Relaxed point defects in Sr2HfO4 (P42/ncm)

Each is one defect in a periodic cell, named by the atoms that it adds and removes. Nearby atoms may have rearranged, and its site needn't be the most stable one. Unless it was free, the lattice is the bulk crystal's, which may come from another functional.

Sr in place of one Hf atom (Hf15O64Sr33, charge -1, atomic moments summing to 0.9 μB), loosely relaxed in r2SCAN:
112
Lattice="11.6418 0 0 0 11.6418 0 0 0 12.5753" pbc="T T T"
O 4.366 1.447 0.009
Hf 11.639 2.919 0.004
O 1.45 4.364 0.016
Hf 2.911 5.808 -0.001
O 1.456 10.183 0.001
Hf 2.92 11.637 0.005
O 4.366 4.364 0.34
O 10.177 4.363 0.328
O 4.364 10.177 0.328
O 10.191 10.188 0.299
Sr 0.096 0.094 1.806
Sr 5.919 5.917 1.849
Sr 5.896 0.07 1.868
Sr 2.83 2.826 1.885
Sr 8.633 2.837 1.86
Sr 0.073 5.894 1.866
Sr 2.835 8.633 1.86
Sr 8.671 8.669 1.888
O 8.46 0.239 2.036
O 6.087 2.638 2.027
O 2.645 6.088 2.03
O 8.491 6.108 2.033
O 0.238 8.451 2.034
O 6.104 8.49 2.037
O 2.679 0.227 2.054
O 0.225 2.675 2.054
O 11.155 11.131 4.003
O 8.852 3.246 4.211
O 3.333 3.33 4.151
O 5.653 5.643 4.21
O 11.349 5.659 4.231
O 3.22 8.874 4.218
O 5.65 11.348 4.231
O 8.938 8.929 4.322
Sr 5.803 3.046 4.397
Sr 11.478 3.051 4.438
Sr 3.048 5.797 4.4
Sr 8.768 5.809 4.437
Sr 11.548 8.703 4.436
Sr 5.805 8.769 4.442
Sr 3.051 11.482 4.44
Sr 8.722 11.545 4.441
O 1.577 1.576 5.544
O 7.222 1.494 5.992
O 1.494 7.225 5.995
O 7.268 7.263 6.031
Hf 2.915 2.914 6.145
O 4.351 1.427 6.217
O 1.428 4.35 6.209
O 10.056 1.591 6.257
Hf 8.678 2.962 6.281
O 7.236 4.397 6.292
Hf 0 5.821 6.286
Hf 5.821 5.819 6.284
O 4.405 7.24 6.272
Hf 2.965 8.677 6.289
O 1.604 10.063 6.348
Sr 0 11.638 6.279
Hf 5.822 11.64 6.286
O 10.215 7.291 6.36
Hf 8.726 8.724 6.427
O 7.295 10.213 6.352
O 4.373 4.375 6.539
O 10.144 4.423 6.575
O 4.429 10.14 6.577
O 10.065 10.062 7.025
Sr 2.918 0.09 8.125
Sr 8.596 0.16 8.131
Sr 0.088 2.927 8.128
Sr 5.836 2.871 8.129
Sr 2.876 5.829 8.134
Sr 0.167 8.59 8.132
O 2.7 2.706 8.247
Sr 8.591 5.84 8.17
Sr 5.837 8.589 8.172
O 5.996 0.292 8.339
O 0.296 5.982 8.339
O 8.414 2.773 8.354
O 5.987 5.992 8.359
O 8.307 8.308 8.419
O 2.8 8.385 8.361
O 0.483 0.501 8.565
O 5.536 3.147 10.533
O 11.402 3.184 10.533
O 3.151 5.528 10.537
O 8.996 5.55 10.54
O 5.556 9 10.542
O 11.418 8.966 10.515
O 3.18 11.397 10.533
O 8.964 11.412 10.515
Sr 2.969 2.967 10.681
Sr 8.805 3.005 10.71
Sr 5.722 5.719 10.721
Sr 11.568 5.743 10.703
Sr 3.01 8.799 10.71
Sr 8.813 8.812 10.685
Sr 5.745 11.567 10.7
Sr 11.545 11.545 10.766
O 7.276 1.46 12.242
O 1.464 7.275 12.24
O 7.275 7.274 12.231
O 1.451 1.45 12.271
Hf 8.722 0 12.565
O 10.186 1.454 12.57
Hf 5.809 2.909 12.574
O 7.271 4.368 12.573
Hf 8.73 5.83 12.571
O 4.371 7.268 12.57
O 10.191 7.273 12.55
Hf 0.003 8.718 12.564
Hf 5.831 8.728 12.572
O 7.276 10.19 12.559

Hf in place of one O atom (Hf17O63Sr32, charge +2), loosely relaxed in r2SCAN:
112
Lattice="11.6418 0 0 0 11.6418 0 0 0 12.5753" pbc="T T T"
Hf 2.929 -0.001 0.031
Hf 5.834 2.895 0
Hf 11.641 2.929 0.031
O 7.33 4.301 0.025
Hf 2.895 5.834 -0.001
O 4.3 7.33 0.024
O 10.133 7.314 0.002
O 7.314 10.132 0.007
O 4.389 1.436 0.066
O 1.435 4.39 0.066
Hf 8.724 5.793 0.063
Hf 5.792 8.724 0.063
O 4.377 4.377 0.334
O 10.194 4.376 0.309
O 4.376 10.195 0.308
O 10.218 10.217 0.311
Sr 5.942 0.068 1.841
Sr 2.807 2.807 1.837
Sr 8.678 2.803 1.835
Sr 0.067 5.941 1.842
Sr 5.91 5.911 1.844
Sr 2.807 8.678 1.837
Sr 0.035 0.036 1.902
Sr 8.685 8.686 1.902
O 8.558 0.223 1.981
O 6.133 2.609 2.034
O 2.609 6.132 2.033
O 0.225 8.558 1.981
O 2.594 0.162 2.057
O 0.162 2.594 2.057
O 8.521 6.109 2.073
O 6.105 8.521 2.074
O 3.083 3.083 4.208
O 8.986 3.188 4.187
O 5.599 5.597 4.196
O 11.392 5.635 4.214
O 3.189 8.985 4.187
O 5.634 11.393 4.214
O 9.045 9.045 4.324
O 11.348 11.349 4.348
Sr 5.726 3.002 4.387
Sr 11.566 2.973 4.429
Sr 3.002 5.726 4.387
Sr 8.82 5.762 4.415
Sr 5.763 8.821 4.416
Sr 11.616 8.794 4.406
Sr 2.973 11.566 4.429
Sr 8.795 11.617 4.407
O 7.248 1.512 5.988
O 1.512 7.247 5.987
O 7.317 7.317 6.088
Hf 5.801 0.021 6.239
O 1.417 1.416 6.231
O 4.326 1.438 6.185
O 10.13 1.454 6.234
Hf 8.731 2.973 6.203
O 1.438 4.326 6.184
O 7.303 4.43 6.172
Hf 0.021 5.8 6.239
Hf 5.833 5.832 6.231
O 4.431 7.302 6.171
Hf 2.974 8.73 6.203
O 1.454 10.129 6.231
Hf 2.906 2.906 6.268
Hf 8.753 8.753 6.322
O 10.24 7.305 6.359
O 7.304 10.24 6.358
Hf 11.627 11.626 6.373
O 4.369 4.369 6.495
O 10.195 4.384 6.538
O 4.384 10.194 6.538
O 10.189 10.19 6.877
Sr 8.377 0.469 8.027
Sr 0.47 8.378 8.021
Sr 2.999 0.084 8.144
Sr 0.084 2.999 8.144
Sr 8.642 5.819 8.125
Sr 5.819 8.643 8.125
Sr 5.804 2.943 8.15
Sr 2.942 5.803 8.15
O 5.877 0.342 8.324
O 2.766 2.766 8.335
O 8.402 2.9 8.301
O 0.342 5.877 8.324
O 6.015 6.015 8.311
O 2.902 8.402 8.3
O 8.667 8.673 8.443
Hf 10.204 10.198 8.983
O 11.108 9.037 10.411
O 9.031 11.101 10.41
O 5.562 3.173 10.548
O 11.475 3.176 10.544
O 3.174 5.561 10.548
O 8.923 5.678 10.543
O 5.679 8.924 10.544
O 3.176 11.476 10.544
Sr 3.005 3.005 10.73
Sr 8.832 3.053 10.703
Sr 5.729 5.729 10.726
Sr 11.554 5.717 10.712
Sr 3.052 8.833 10.702
Sr 5.717 11.554 10.713
Sr 0.171 0.171 10.805
Sr 8.512 8.516 10.86
O 7.295 1.399 12.154
O 1.4 7.295 12.154
O 1.517 1.518 12.333
O 10.184 1.452 12.434
O 7.163 7.164 12.381
O 1.453 10.184 12.435
Hf 11.604 8.758 12.529
Hf 8.758 11.602 12.527

Hf in place of one O atom (Hf17O63Sr32, charge +4), loosely relaxed in r2SCAN:
112
Lattice="11.6418 0 0 0 11.6418 0 0 0 12.5753" pbc="T T T"
Hf 2.933 -0.001 0.023
O 4.394 1.426 0.041
Hf -0.001 2.933 0.023
Hf 5.832 2.894 0.004
O 7.34 4.29 0.048
O 1.426 4.394 0.04
Hf 2.895 5.832 0.003
O 4.29 7.34 0.048
Hf 8.722 5.785 0.086
Hf 5.784 8.722 0.086
O 10.239 10.239 0.207
O 4.373 4.373 0.34
O 10.195 4.378 0.281
O 4.378 10.195 0.281
Sr 5.915 0.067 1.841
Sr 2.807 2.805 1.823
Sr 8.686 2.81 1.849
Sr 0.066 5.916 1.841
Sr 5.903 5.904 1.845
Sr 2.812 8.684 1.849
Sr 0.049 0.051 1.898
Sr 8.683 8.682 1.9
O 2.602 0.147 2.046
O 8.556 0.198 1.974
O 0.149 2.605 2.046
O 6.138 2.592 2.033
O 2.591 6.136 2.033
O 0.199 8.557 1.974
O 8.569 6.107 2.086
O 6.108 8.57 2.086
O 3.057 3.059 4.2
O 9.044 3.122 4.208
O 5.6 5.599 4.19
O 11.403 5.648 4.215
O 3.121 9.045 4.208
O 5.649 11.402 4.215
O 9.059 9.059 4.317
O 11.343 11.342 4.345
Sr 5.715 2.997 4.382
Sr 11.601 2.997 4.41
Sr 2.998 5.717 4.382
Sr 8.836 5.757 4.42
Sr 11.639 8.747 4.404
Sr 5.756 8.834 4.42
Sr 2.999 11.602 4.409
Sr 8.749 11.64 4.404
O 7.256 1.521 5.989
O 1.521 7.256 5.989
O 7.33 7.33 6.093
Hf 5.802 0.029 6.234
O 1.407 1.407 6.211
O 4.328 1.439 6.186
Hf 8.739 2.987 6.206
O 1.44 4.329 6.186
O 7.322 4.438 6.154
Hf 0.029 5.802 6.234
Hf 5.832 5.833 6.213
O 4.438 7.322 6.154
Hf 2.987 8.738 6.206
Hf 2.907 2.907 6.256
Hf 8.758 8.758 6.277
Hf 11.616 11.616 6.3
O 10.142 1.43 6.37
O 10.267 7.341 6.359
O 1.431 10.143 6.369
O 7.342 10.267 6.358
O 4.371 4.371 6.466
O 10.199 4.396 6.541
O 4.397 10.198 6.541
O 10.192 10.192 6.94
Sr 8.322 0.531 8.042
Sr 0.532 8.322 8.041
Sr 3.02 0.116 8.13
Sr 0.115 3.02 8.13
Sr 8.619 5.791 8.126
Sr 5.791 8.619 8.126
Sr 5.786 2.972 8.156
Sr 2.973 5.787 8.156
O 5.888 0.356 8.32
O 2.775 2.777 8.324
O 8.408 2.923 8.311
O 0.357 5.888 8.32
O 5.995 5.994 8.295
O 2.924 8.409 8.311
O 8.672 8.673 8.467
Hf 10.064 10.065 9.056
O 11.183 9.058 10.272
O 9.059 11.183 10.273
O 11.447 3.13 10.526
O 3.131 11.446 10.527
O 5.575 3.184 10.554
O 3.184 5.574 10.554
O 8.866 5.717 10.552
O 5.717 8.866 10.552
Sr 3.011 3.01 10.73
Sr 8.796 3.08 10.727
Sr 5.73 5.731 10.73
Sr 11.55 5.702 10.716
Sr 3.08 8.795 10.728
Sr 5.703 11.551 10.717
Sr 0.174 0.174 10.891
Sr 8.408 8.408 10.883
O 7.298 1.39 12.143
O 1.39 7.297 12.143
O 1.526 1.526 12.35
O 10.188 1.437 12.435
O 1.437 10.188 12.436
O 7.142 7.142 12.451
O 10.118 7.338 12.526
O 7.337 10.119 12.526
Hf 11.616 8.742 12.569
Hf 8.742 11.617 12.569

Hf in place of one O atom (Hf17O63Sr32, charge +6), loosely relaxed in r2SCAN:
112
Lattice="11.6418 0 0 0 11.6418 0 0 0 12.5753" pbc="T T T"
O 7.335 4.254 0.078
Hf 8.704 5.746 0.115
O 4.254 7.335 0.076
Hf 5.746 8.705 0.115
O 10.24 10.24 0.146
O 4.361 4.361 0.323
O 10.189 4.358 0.253
O 4.358 10.189 0.253
Sr 5.898 0.051 1.818
Sr 2.807 2.807 1.799
Sr 8.683 2.783 1.839
Sr 0.052 5.896 1.818
Sr 5.869 5.869 1.837
Sr 2.782 8.683 1.839
Sr 0.051 0.051 1.87
Sr 8.671 8.673 1.921
O 2.612 0.157 2.025
O 8.538 0.176 1.962
O 0.156 2.612 2.024
O 6.111 2.555 2.02
O 2.556 6.111 2.02
O 0.174 8.537 1.962
O 8.586 6.094 2.102
O 6.092 8.585 2.102
O 9.106 3.03 4.222
O 3.056 3.057 4.187
O 5.578 5.578 4.18
O 11.404 5.773 4.222
O 3.031 9.106 4.222
O 5.773 11.403 4.222
O 11.312 11.312 4.316
Sr 3.081 0.009 4.37
Sr 8.67 0.044 4.361
Sr 5.727 2.995 4.365
Sr 0.008 3.081 4.37
Sr 2.995 5.727 4.365
Sr 8.843 5.714 4.403
Sr 0.046 8.67 4.361
Sr 5.716 8.843 4.403
O 9.121 9.12 4.35
O 7.3 1.547 6.017
O 1.548 7.299 6.017
O 7.354 7.353 5.987
O 1.425 1.425 6.101
O 7.343 4.448 6.123
O 4.449 7.343 6.123
Hf 0.028 0.028 6.159
Hf 5.863 0.045 6.24
O 4.376 1.457 6.163
Hf 2.929 2.929 6.235
Hf 8.772 3.009 6.22
O 1.457 4.375 6.163
Hf 5.829 5.828 6.184
Hf 0.045 5.863 6.24
Hf 8.727 8.726 6.234
Hf 3.009 8.772 6.22
O 10.35 7.497 6.434
O 7.497 10.35 6.434
O 4.379 4.379 6.47
O 10.194 4.475 6.495
O 1.464 10.241 6.55
O 4.475 10.193 6.494
O 10.241 1.464 6.55
O 10.423 10.422 7.398
Sr 3.182 0.133 8.111
Sr 8.335 0.594 8.092
Sr 5.814 3.004 8.149
Sr 0.134 3.183 8.111
Sr 3.002 5.813 8.149
Sr 0.595 8.336 8.092
Sr 8.589 5.761 8.158
Sr 5.763 8.591 8.158
O 5.873 0.365 8.325
O 2.717 2.716 8.289
O 8.424 2.992 8.316
O 0.363 5.874 8.325
O 6.003 6.005 8.26
O 2.994 8.423 8.316
O 8.507 8.506 8.491
Hf 9.81 9.811 9.12
O 11.214 9.08 10.233
O 9.08 11.214 10.233
O 11.404 3.048 10.484
O 5.584 3.19 10.539
O 3.192 5.584 10.539
O 3.049 11.405 10.485
O 8.811 5.721 10.576
O 5.72 8.81 10.576
Sr 2.999 3 10.71
Sr 8.765 3.082 10.748
Sr 5.723 5.72 10.726
Sr 11.523 5.687 10.733
Sr 3.079 8.766 10.748
Sr 5.689 11.523 10.733
Sr 0.099 0.098 10.922
Sr 8.301 8.303 10.97
O 7.274 1.358 12.129
O 1.358 7.273 12.129
O 1.475 1.475 12.309
O 10.173 1.409 12.445
O 1.41 10.173 12.445
O 7.097 7.097 12.506
O 10.083 7.331 12.522
O 7.331 10.083 12.523
O 4.364 1.415 12.552
Hf 5.813 2.878 12.565
Hf 11.63 2.907 12.573
O 1.416 4.364 12.553
Hf 2.877 5.813 12.564
Hf 11.597 8.716 12.574
Hf 2.907 11.63 12.573
Hf 8.716 11.597 12.574

Hf in place of one O atom (Hf17O63Sr32, charge +3, atomic moments summing to 0.6 μB), loosely relaxed in r2SCAN:
112
Lattice="11.6418 0 0 0 11.6418 0 0 0 12.5753" pbc="T T T"
Hf 5.833 2.896 0.003
Hf 11.639 2.932 0.022
O 7.34 4.291 0.041
Hf 2.896 5.833 0.003
O 4.291 7.34 0.04
Hf 2.932 11.639 0.022
O 4.385 1.438 0.051
O 1.438 4.385 0.051
Hf 8.721 5.791 0.081
Hf 5.791 8.721 0.081
O 4.379 4.379 0.34
O 10.199 4.384 0.296
O 4.384 10.2 0.296
O 10.246 10.246 0.26
Sr 5.932 0.068 1.842
Sr 2.804 2.804 1.826
Sr 8.684 2.806 1.841
Sr 0.068 5.931 1.842
Sr 5.906 5.907 1.848
Sr 2.806 8.683 1.841
Sr 0.043 0.044 1.895
Sr 8.686 8.686 1.902
O 2.598 0.154 2.047
O 8.562 0.212 1.976
O 0.152 2.597 2.047
O 6.134 2.599 2.034
O 2.599 6.134 2.034
O 0.211 8.56 1.975
O 8.541 6.107 2.085
O 6.104 8.54 2.085
O 3.063 3.062 4.203
O 9.022 3.151 4.198
O 5.591 5.591 4.192
O 11.403 5.636 4.215
O 3.153 9.021 4.198
O 5.634 11.404 4.215
O 9.056 9.055 4.316
O 11.352 11.353 4.342
Sr 5.718 2.996 4.383
Sr 11.589 2.986 4.415
Sr 2.996 5.718 4.383
Sr 8.833 5.757 4.418
Sr 5.758 8.834 4.418
Sr 11.631 8.774 4.407
Sr 2.986 11.589 4.415
Sr 8.774 11.631 4.407
O 7.254 1.515 5.989
O 1.515 7.254 5.989
O 7.324 7.324 6.084
Hf 5.801 0.026 6.238
O 1.413 1.413 6.22
O 4.328 1.441 6.189
Hf 8.735 2.98 6.203
O 1.441 4.328 6.188
O 7.314 4.436 6.158
Hf 0.026 5.801 6.238
Hf 5.832 5.832 6.217
O 4.436 7.314 6.158
Hf 2.98 8.735 6.203
O 10.14 1.445 6.299
Hf 2.906 2.906 6.263
Hf 8.757 8.757 6.291
O 1.445 10.14 6.298
Hf 11.621 11.62 6.327
O 10.252 7.32 6.353
O 7.321 10.252 6.353
O 4.37 4.37 6.479
O 10.195 4.392 6.54
O 4.392 10.195 6.54
O 10.191 10.191 6.887
Sr 8.345 0.505 8.049
Sr 0.506 8.345 8.047
Sr 3.005 0.1 8.137
Sr 0.1 3.005 8.137
Sr 8.63 5.806 8.124
Sr 5.806 8.631 8.124
Sr 5.792 2.958 8.154
Sr 2.958 5.792 8.154
O 5.882 0.348 8.323
O 2.776 2.776 8.331
O 8.406 2.911 8.307
O 0.348 5.882 8.323
O 6.006 6.007 8.3
O 2.912 8.405 8.306
O 8.684 8.684 8.448
Hf 10.132 10.131 9.016
O 11.122 9.021 10.359
O 9.021 11.12 10.36
O 11.453 3.163 10.533
O 3.164 11.454 10.533
O 5.573 3.185 10.552
O 3.186 5.573 10.552
O 8.888 5.707 10.55
O 5.707 8.888 10.55
Sr 3.01 3.01 10.732
Sr 8.808 3.076 10.719
Sr 5.734 5.734 10.727
Sr 11.545 5.714 10.715
Sr 3.076 8.808 10.719
Sr 5.714 11.546 10.715
Sr 0.16 0.16 10.856
Sr 8.462 8.463 10.872
O 7.29 1.391 12.151
O 1.391 7.289 12.151
O 1.514 1.514 12.333
O 10.176 1.455 12.424
O 7.15 7.15 12.421
O 1.455 10.176 12.424
Hf 11.608 8.749 12.544
Hf 8.749 11.608 12.544
O 10.117 7.331 12.566
O 7.331 10.117 12.568

Hf in place of one O atom (Hf17O63Sr32, charge +5, atomic moments summing to 0.4 μB), loosely relaxed in r2SCAN:
112
Lattice="11.6418 0 0 0 11.6418 0 0 0 12.5753" pbc="T T T"
O 4.379 1.427 0.016
Hf 5.825 2.891 -0.001
Hf 11.637 2.925 0.012
O 1.427 4.379 0.015
Hf 2.891 5.825 -0.001
Hf 2.924 11.637 0.012
O 7.341 4.277 0.06
Hf 8.716 5.773 0.098
O 4.277 7.341 0.06
Hf 5.773 8.716 0.099
O 10.248 10.248 0.161
O 4.371 4.371 0.339
O 10.197 4.376 0.269
O 4.376 10.197 0.269
Sr 5.908 0.062 1.83
Sr 2.806 2.807 1.81
Sr 8.686 2.805 1.845
Sr 0.062 5.907 1.83
Sr 5.895 5.894 1.842
Sr 2.804 8.686 1.845
Sr 0.054 0.054 1.877
Sr 8.681 8.682 1.916
O 2.607 0.145 2.037
O 8.558 0.19 1.971
O 0.144 2.607 2.037
O 6.132 2.577 2.029
O 2.578 6.132 2.029
O 0.189 8.557 1.971
O 8.576 6.103 2.096
O 6.103 8.576 2.096
O 3.053 3.053 4.19
O 9.067 3.062 4.219
O 5.605 5.605 4.186
O 11.397 5.687 4.214
O 3.062 9.066 4.219
O 5.687 11.397 4.214
O 9.104 9.104 4.336
O 11.353 11.354 4.33
Sr 8.713 0.037 4.389
Sr 5.722 3.004 4.373
Sr 11.617 3.029 4.389
Sr 3.003 5.722 4.373
Sr 8.836 5.738 4.417
Sr 0.037 8.713 4.389
Sr 5.738 8.836 4.418
Sr 3.029 11.616 4.389
O 7.262 1.532 5.999
O 1.532 7.262 6
O 7.335 4.446 6.141
O 4.445 7.334 6.141
O 7.35 7.35 6.069
Hf 5.816 0.035 6.228
O 1.408 1.408 6.202
O 4.338 1.444 6.166
Hf 2.917 2.917 6.241
Hf 8.748 2.993 6.22
O 1.444 4.338 6.166
Hf 0.035 5.815 6.228
Hf 5.839 5.838 6.203
Hf 2.993 8.749 6.22
Hf 11.632 11.632 6.227
Hf 8.763 8.763 6.257
O 10.294 7.384 6.388
O 7.385 10.295 6.387
O 10.163 1.422 6.457
O 4.377 4.377 6.452
O 10.2 4.414 6.524
O 1.422 10.163 6.458
O 4.414 10.199 6.524
O 10.236 10.235 7.055
Sr 3.092 0.135 8.121
Sr 8.286 0.56 8.07
Sr 0.136 3.092 8.121
Sr 8.613 5.786 8.139
Sr 0.561 8.286 8.071
Sr 5.787 8.614 8.139
Sr 5.783 2.996 8.156
Sr 2.996 5.782 8.156
O 5.856 0.364 8.319
O 2.774 2.773 8.31
O 8.401 2.948 8.317
O 0.364 5.857 8.319
O 5.998 5.998 8.282
O 2.948 8.4 8.317
O 8.623 8.623 8.502
Hf 9.971 9.971 9.049
O 11.189 9.056 10.241
O 9.057 11.189 10.241
O 11.434 3.098 10.509
O 3.099 11.435 10.509
O 5.579 3.19 10.551
O 3.191 5.58 10.551
O 8.85 5.724 10.564
O 5.723 8.85 10.564
Sr 3.009 3.009 10.727
Sr 8.782 3.088 10.738
Sr 5.732 5.731 10.73
Sr 11.539 5.691 10.724
Sr 3.088 8.783 10.737
Sr 5.691 11.539 10.724
Sr 0.139 0.138 10.916
Sr 8.385 8.385 10.937
O 7.286 1.377 12.137
O 1.377 7.286 12.137
O 1.5 1.501 12.342
O 10.177 1.433 12.437
O 1.433 10.177 12.437
O 7.128 7.128 12.472
O 10.105 7.341 12.535
O 7.341 10.105 12.535
Hf 11.614 8.731 12.574
Hf 8.731 11.613 12.574

Hf in place of one Sr atom (Hf17O64Sr31, charge +2), relaxed in r2SCAN:
112
Lattice="11.6418 0 0 0 11.6418 0 0 0 12.5753" pbc="T T T"
Hf 8.77 0.042 0.044
Hf 5.817 2.899 0.004
Hf 2.9 5.815 0.008
Hf 8.735 5.84 0.01
Hf 5.842 8.734 0.009
Hf 0.043 8.769 0.048
O 4.209 1.541 0.143
O 10.05 7.475 0.069
O 7.476 10.05 0.072
O 1.544 4.207 0.164
O 4.434 4.433 0.262
O 10.315 4.479 0.353
O 4.482 10.315 0.352
O 10.67 10.67 0.591
Sr 5.982 0.105 1.872
Hf 0.25 0.244 1.894
Sr 2.919 2.906 1.863
Sr 8.645 2.884 1.87
Sr 5.886 5.885 1.88
Sr 0.11 5.979 1.872
Sr 2.886 8.641 1.872
Sr 8.608 8.608 1.898
O 8.451 6.029 2.047
O 6.025 8.448 2.046
O 2.237 0.091 2.061
O 8.461 0.314 2.051
O 0.072 2.227 2.059
O 6.037 2.707 2.05
O 2.717 6.048 2.053
O 0.31 8.458 2.054
O 11.481 11.471 3.782
O 3.162 3.16 4.233
O 8.946 3.18 4.243
O 11.4 5.515 4.214
O 3.18 8.951 4.244
O 8.99 8.993 4.206
O 5.522 11.396 4.216
O 5.59 5.584 4.276
Sr 5.76 3.007 4.444
Sr 11.529 2.966 4.434
Sr 8.79 5.718 4.43
Sr 3.01 5.755 4.444
Sr 5.721 8.79 4.431
Sr 11.58 8.848 4.394
Sr 2.968 11.527 4.436
Sr 8.848 11.578 4.393
O 1.448 1.447 5.913
O 7.277 1.442 5.958
O 1.444 7.275 5.956
O 7.28 7.278 5.988
O 10.217 1.441 6.152
Hf 11.635 5.819 6.248
O 10.184 7.272 6.239
Hf 8.732 8.731 6.226
O 1.445 10.217 6.162
O 7.274 10.182 6.248
Hf 0.027 0.026 6.348
O 4.361 1.449 6.299
Hf 2.913 2.911 6.281
Hf 8.729 2.897 6.284
O 7.276 4.35 6.349
O 1.452 4.361 6.302
Hf 5.823 5.82 6.327
O 4.352 7.274 6.343
Hf 2.899 8.727 6.285
Hf 5.821 11.633 6.251
O 10.221 10.218 6.437
O 4.363 4.361 6.625
O 10.188 4.35 6.591
O 4.353 10.185 6.594
Sr 2.895 0.078 8.134
Sr 5.905 2.79 8.13
Sr 0.081 2.896 8.135
Sr 2.79 5.903 8.13
Sr 8.682 5.931 8.131
Sr 5.933 8.679 8.131
Sr 8.63 0.012 8.156
Sr 0.014 8.628 8.156
O 0.23 0.237 8.29
O 6.069 0.209 8.321
O 2.633 2.628 8.323
O 8.548 2.565 8.325
O 0.204 6.071 8.318
O 2.57 8.535 8.325
O 8.569 8.56 8.295
O 6.1 6.102 8.366
O 5.555 3.073 10.528
O 11.526 3.169 10.542
O 3.063 5.55 10.531
O 9.034 5.609 10.539
O 5.611 9.032 10.539
O 3.161 11.505 10.54
O 11.327 9.016 10.589
O 9.017 11.316 10.587
Sr 2.972 2.976 10.692
Sr 8.746 3.011 10.687
Sr 5.714 5.714 10.719
Sr 11.571 5.771 10.695
Sr 3.006 8.748 10.689
Sr 8.761 8.759 10.695
Sr 11.536 11.535 10.699
Sr 5.769 11.565 10.696
O 7.171 1.331 12.292
O 1.331 7.169 12.297
O 7.183 7.182 12.265
O 1.219 1.217 12.413
O 9.972 1.687 12.462
Hf 11.601 2.911 12.524
O 7.358 4.278 12.531
O 4.28 7.356 12.525
O 1.689 9.97 12.481
Hf 2.912 11.598 12.523
